Relaxed structures from a DFT study of the ligand transfer F* + BCl3 → Cl* + BFCl2, which hands Cl to a top Al atom (originally bonded to 2 O and 2 F) on amorphous Al2O3 with 7.2 F per nm²

They can include metastable forms and reference structures, such as a clean host or a free molecule. Learned potentials proposed many of the starting structures, and made any amorphous part.

A slab (Al36BCl3F8H6O53), relaxed in r2SCAN+rVV10 with the first 52 atoms held:
107
Lattice="10.3634 0 0 -0.0736 10.699 0 0 0 27.5" pbc="T T F"
H 0.559 4.656 6
H 9.607 0.713 6.199
H 5.632 10.403 6.731
O 0.467 5.129 6.829
O 9.748 10.666 6.761
H 9.216 6.821 7.071
O 5.081 10.394 7.52
H 5.85 3.325 7.611
H 1.074 0.032 7.696
O 8.667 6.339 7.703
O 9.895 2.857 7.856
O 7.309 9.059 7.923
O 7.394 1.112 8.008
O 5.21 2.731 8.013
O 2.407 3.369 8.13
Al 9.449 4.684 8.081
Al 1.776 5.05 8.104
O 2.843 6.349 8.106
Al 8.641 10.293 8.097
O 1.708 0.529 8.281
Al 1.059 2.227 8.485
Al 5.694 1.061 8.626
O 7.882 4.029 8.639
O 9.609 8.793 8.656
Al 8.473 2.212 8.85
Al 5.698 9.097 8.78
Al 8.071 7.672 8.858
O 3.776 9.044 9.201
Al 3.864 3.176 9.336
O 0.419 4.942 9.326
O 9.387 0.712 9.424
Al 3.141 7.388 9.432
O 4.031 1.361 9.509
O 6.329 7.542 9.528
Al 2.936 10.63 9.5
O 5.972 10.427 9.972
Al 6.879 4.149 10.114
O 0.801 2.328 10.245
O 5.134 4.168 10.174
Al 10.305 8.272 10.16
O 1.593 7.613 10.329
O 9.011 7.104 10.36
O 7.605 2.534 10.503
O 2.728 4.054 10.619
Al 0.226 0.58 10.739
O 4.096 6.629 10.674
Al 0.954 4.024 10.781
O 1.936 10.629 10.955
O 7.274 5.504 11.122
Al 5.875 6.843 11.183
O 9.971 9.604 11.252
Al 4.009 4.947 11.604
Al 5.932 10.049 11.63
Al 8.882 5.91 11.686
O 10.01 4.508 11.884
Al 1.947 7.308 12.029
Al 8.141 1.862 12.072
O 6.394 8.425 12.226
O 9.821 1.244 12.278
O 2.344 5.71 12.401
O 6.985 0.562 12.498
O 5.28 5.875 12.575
O 4.482 10.548 12.613
O 0.282 7.481 12.67
Al 2.617 10.403 12.692
Al 10.05 9.174 12.919
O 2.821 8.52 12.966
O 7.904 3.136 13.222
O 3.751 3.994 13.244
O 2.481 1.397 13.499
O 8.65 5.886 13.505
O 0.963 10.183 13.496
Al 9.607 4.216 13.733
Al 5.728 0.508 13.8
Al 0.622 1.211 13.785
Al 7.062 8.5 13.981
O 8.821 8.549 13.969
Al 2.363 5.041 14.06
Al 3.597 2.567 14.223
O 0.122 2.811 14.318
Al 5.166 5.875 14.289
Al 10.051 6.91 14.346
O 5.322 2.061 14.446
O 0.625 5.368 14.396
Al 2.836 8.007 14.678
Al 6.966 3.061 14.756
O 3.493 6.355 14.786
O 6.489 7.044 14.78
O 6.439 9.988 14.79
O 6.164 4.631 15.068
Al 7.689 5.673 15.114
F 1.133 7.832 15.145
F 10.192 0.75 15.35
F 2.634 3.664 15.288
O 8.572 4.095 15.39
F 3.609 9.233 15.466
O 7.765 1.696 15.655
Al 9.458 2.436 15.803
F 9 6.679 15.827
F 3.161 1.329 16.109
Al 7.259 0.085 16.271
F 8.395 9.763 16.731
F 10.13 2.6 17.301
B 2.781 1.327 17.41
Cl 5.751 0.363 17.727
Cl 1.861 10.642 17.983
Cl 3.116 2.728 18.358

A slab (Al36BCl3F8H6O53), relaxed in r2SCAN+rVV10 with the first 52 atoms held:
107
Lattice="10.3634 0 0 -0.0736 10.699 0 0 0 27.5" pbc="T T F"
H 0.559 4.656 6
H 9.607 0.713 6.199
H 5.632 10.403 6.731
O 0.467 5.129 6.829
O 9.748 10.666 6.761
H 9.216 6.821 7.071
O 5.081 10.394 7.52
H 5.85 3.325 7.611
H 1.074 0.032 7.696
O 8.667 6.339 7.703
O 9.895 2.857 7.856
O 7.309 9.059 7.923
O 7.394 1.112 8.008
O 5.21 2.731 8.013
O 2.407 3.369 8.13
Al 9.449 4.684 8.081
Al 1.776 5.05 8.104
O 2.843 6.349 8.106
Al 8.641 10.293 8.097
O 1.708 0.529 8.281
Al 1.059 2.227 8.485
Al 5.694 1.061 8.626
O 7.882 4.029 8.639
O 9.609 8.793 8.656
Al 8.473 2.212 8.85
Al 5.698 9.097 8.78
Al 8.071 7.672 8.858
O 3.776 9.044 9.201
Al 3.864 3.176 9.336
O 0.419 4.942 9.326
O 9.387 0.712 9.424
Al 3.141 7.388 9.432
O 4.031 1.361 9.509
O 6.329 7.542 9.528
Al 2.936 10.63 9.5
O 5.972 10.427 9.972
Al 6.879 4.149 10.114
O 0.801 2.328 10.245
O 5.134 4.168 10.174
Al 10.305 8.272 10.16
O 1.593 7.613 10.329
O 9.011 7.104 10.36
O 7.605 2.534 10.503
O 2.728 4.054 10.619
Al 0.226 0.58 10.739
O 4.096 6.629 10.674
Al 0.954 4.024 10.781
O 1.936 10.629 10.955
O 7.274 5.504 11.122
Al 5.875 6.843 11.183
O 9.971 9.604 11.252
Al 4.009 4.947 11.604
Al 5.909 10.123 11.649
Al 8.885 5.895 11.694
O 10.037 4.499 11.906
Al 1.99 7.335 12.033
Al 8.098 1.859 12.08
O 9.799 1.276 12.248
O 6.33 8.453 12.196
O 2.376 5.742 12.424
O 6.958 0.583 12.543
O 5.287 5.872 12.577
O 4.437 10.581 12.576
O 0.32 7.496 12.703
Al 2.591 10.451 12.688
Al 10.047 9.178 12.931
O 2.832 8.54 13.026
O 8.042 3.178 13.238
O 3.721 3.94 13.175
O 2.32 1.516 13.27
O 8.706 5.895 13.522
O 0.951 10.203 13.549
Al 0.555 1.229 13.687
Al 9.626 4.154 13.752
Al 5.529 0.529 13.934
Al 7.023 8.54 13.89
O 8.754 8.63 13.914
Al 2.446 4.945 14.034
O 5.489 2.275 14.099
Al 3.639 2.438 14.095
Al 5.216 5.906 14.289
Al 10.171 6.795 14.311
O 0.695 5.226 14.383
O 0.01 2.651 14.545
Al 6.934 3.132 14.639
Al 2.878 7.918 14.699
O 3.53 6.266 14.797
O 6.503 7.113 14.763
O 6.527 10.059 14.772
F 9.512 0.291 15.017
F 3.997 0.749 14.959
O 6.242 4.702 15.055
Al 7.723 5.795 15.192
F 1.177 7.726 15.157
F 2.734 3.475 15.265
O 8.657 4.263 15.459
Al 7.924 0.118 15.721
O 7.702 1.883 15.741
F 3.657 8.956 15.701
F 9.126 6.807 15.777
Al 9.313 2.716 15.985
F 8.023 9.988 17.133
F 9.986 2.38 17.44
Cl 7.353 5.815 17.913
Cl 5.43 8.135 17.872
B 6.821 7.394 18.559
Cl 7.69 8.054 19.89

A slab (Al36BCl3F8H6O53), relaxed in r2SCAN+rVV10 with the first 52 atoms held:
107
Lattice="10.3634 0 0 -0.0736 10.699 0 0 0 27.5" pbc="T T F"
H 0.559 4.656 6
H 9.607 0.713 6.199
H 5.632 10.403 6.731
O 0.467 5.129 6.829
O 9.748 10.666 6.761
H 9.216 6.821 7.071
O 5.081 10.394 7.52
H 5.85 3.325 7.611
H 1.074 0.032 7.696
O 8.667 6.339 7.703
O 9.895 2.857 7.856
O 7.309 9.059 7.923
O 7.394 1.112 8.008
O 5.21 2.731 8.013
O 2.407 3.369 8.13
Al 9.449 4.684 8.081
Al 1.776 5.05 8.104
O 2.843 6.349 8.106
Al 8.641 10.293 8.097
O 1.708 0.529 8.281
Al 1.059 2.227 8.485
Al 5.694 1.061 8.626
O 7.882 4.029 8.639
O 9.609 8.793 8.656
Al 8.473 2.212 8.85
Al 5.698 9.097 8.78
Al 8.071 7.672 8.858
O 3.776 9.044 9.201
Al 3.864 3.176 9.336
O 0.419 4.942 9.326
O 9.387 0.712 9.424
Al 3.141 7.388 9.432
O 4.031 1.361 9.509
O 6.329 7.542 9.528
Al 2.936 10.63 9.5
O 5.972 10.427 9.972
Al 6.879 4.149 10.114
O 0.801 2.328 10.245
O 5.134 4.168 10.174
Al 10.305 8.272 10.16
O 1.593 7.613 10.329
O 9.011 7.104 10.36
O 7.605 2.534 10.503
O 2.728 4.054 10.619
Al 0.226 0.58 10.739
O 4.096 6.629 10.674
Al 0.954 4.024 10.781
O 1.936 10.629 10.955
O 7.274 5.504 11.122
Al 5.875 6.843 11.183
O 9.971 9.604 11.252
Al 4.009 4.947 11.604
Al 5.907 10.127 11.648
Al 8.886 5.894 11.692
O 10.037 4.498 11.907
Al 1.995 7.338 12.036
Al 8.096 1.861 12.082
O 9.796 1.276 12.25
O 6.327 8.456 12.191
O 2.377 5.742 12.424
O 6.954 0.589 12.543
O 5.288 5.868 12.574
O 4.435 10.585 12.574
O 0.325 7.497 12.708
Al 2.59 10.453 12.689
Al 10.048 9.177 12.931
O 2.838 8.54 13.035
O 8.037 3.183 13.239
O 3.721 3.935 13.174
O 2.313 1.518 13.273
O 8.71 5.897 13.52
O 0.952 10.201 13.547
Al 0.548 1.225 13.694
Al 9.625 4.153 13.753
Al 5.525 0.526 13.938
Al 7.022 8.543 13.882
O 8.753 8.632 13.913
Al 2.447 4.941 14.032
O 5.483 2.271 14.118
Al 3.634 2.434 14.096
Al 5.215 5.903 14.284
Al 10.179 6.793 14.316
O 0.696 5.222 14.385
O 0.004 2.65 14.551
Al 6.932 3.132 14.644
O 6.501 7.114 14.745
Al 2.896 7.915 14.709
O 3.531 6.254 14.797
O 6.529 10.058 14.766
F 9.522 0.283 15.014
F 3.987 0.733 14.954
O 6.241 4.705 15.059
Al 7.723 5.797 15.175
F 1.19 7.724 15.163
F 2.734 3.472 15.267
O 8.653 4.27 15.463
Al 7.93 0.111 15.713
O 7.711 1.876 15.727
F 3.733 8.902 15.715
F 9.127 6.799 15.779
Al 9.307 2.725 15.993
F 8.008 10.012 17.14
F 9.981 2.399 17.451
Cl 6.992 6.468 17.795
Cl 6.733 3.502 18.359
B 6.649 5.141 18.904
Cl 6.233 5.532 20.534

A slab (Al36ClF7H6O53), relaxed in r2SCAN+rVV10 with the first 52 atoms held:
103
Lattice="10.3634 0 0 -0.0736 10.699 0 0 0 27.5" pbc="T T F"
H 0.559 4.656 6
H 9.607 0.713 6.199
H 5.632 10.403 6.731
O 0.467 5.129 6.829
O 9.748 10.666 6.761
H 9.216 6.821 7.071
O 5.081 10.394 7.52
H 5.85 3.325 7.611
H 1.074 0.032 7.696
O 8.667 6.339 7.703
O 9.895 2.857 7.856
O 7.309 9.059 7.923
O 7.394 1.112 8.008
O 5.21 2.731 8.013
O 2.407 3.369 8.13
Al 9.449 4.684 8.081
Al 1.776 5.05 8.104
O 2.843 6.349 8.106
Al 8.641 10.293 8.097
O 1.708 0.529 8.281
Al 1.059 2.227 8.485
Al 5.694 1.061 8.626
O 7.882 4.029 8.639
O 9.609 8.793 8.656
Al 8.473 2.212 8.85
Al 5.698 9.097 8.78
Al 8.071 7.672 8.858
O 3.776 9.044 9.201
Al 3.864 3.176 9.336
O 0.419 4.942 9.326
O 9.387 0.712 9.424
Al 3.141 7.388 9.432
O 4.031 1.361 9.509
O 6.329 7.542 9.528
Al 2.936 10.63 9.5
O 5.972 10.427 9.972
Al 6.879 4.149 10.114
O 0.801 2.328 10.245
O 5.134 4.168 10.174
Al 10.305 8.272 10.16
O 1.593 7.613 10.329
O 9.011 7.104 10.36
O 7.605 2.534 10.503
O 2.728 4.054 10.619
Al 0.226 0.58 10.739
O 4.096 6.629 10.674
Al 0.954 4.024 10.781
O 1.936 10.629 10.955
O 7.274 5.504 11.122
Al 5.875 6.843 11.183
O 9.971 9.604 11.252
Al 4.009 4.947 11.604
Al 5.907 10.123 11.649
Al 8.89 5.891 11.679
O 10.034 4.493 11.903
Al 1.989 7.335 12.037
Al 8.093 1.86 12.082
O 9.794 1.28 12.244
O 6.337 8.456 12.199
O 2.367 5.736 12.418
O 6.951 0.589 12.541
O 5.287 5.871 12.578
O 4.434 10.58 12.574
O 0.321 7.494 12.701
Al 2.588 10.453 12.691
Al 10.048 9.175 12.932
O 2.825 8.54 13.037
O 8.03 3.182 13.238
O 3.721 3.945 13.183
O 2.31 1.521 13.267
O 8.699 5.895 13.498
O 0.945 10.206 13.551
Al 0.544 1.231 13.687
Al 9.625 4.151 13.745
Al 5.524 0.529 13.936
Al 7.029 8.544 13.897
O 8.77 8.58 13.921
Al 2.427 4.946 14.033
O 5.482 2.274 14.118
Al 3.63 2.439 14.099
Al 5.189 5.905 14.29
Al 10.144 6.82 14.32
O 0.674 5.241 14.382
O 0 2.652 14.548
Al 6.93 3.134 14.651
O 6.488 7.111 14.75
Al 2.87 7.923 14.716
O 3.507 6.262 14.796
O 6.538 10.066 14.768
F 3.983 0.736 14.947
F 9.465 0.28 14.967
O 6.23 4.711 15.067
Al 7.715 5.788 15.089
F 1.16 7.739 15.168
F 2.711 3.475 15.259
O 8.634 4.268 15.445
F 3.716 8.916 15.707
Al 7.909 0.129 15.755
O 7.702 1.895 15.754
F 9.066 6.769 15.79
Al 9.307 2.737 15.995
F 10.007 2.414 17.437
Cl 8.061 9.819 17.56
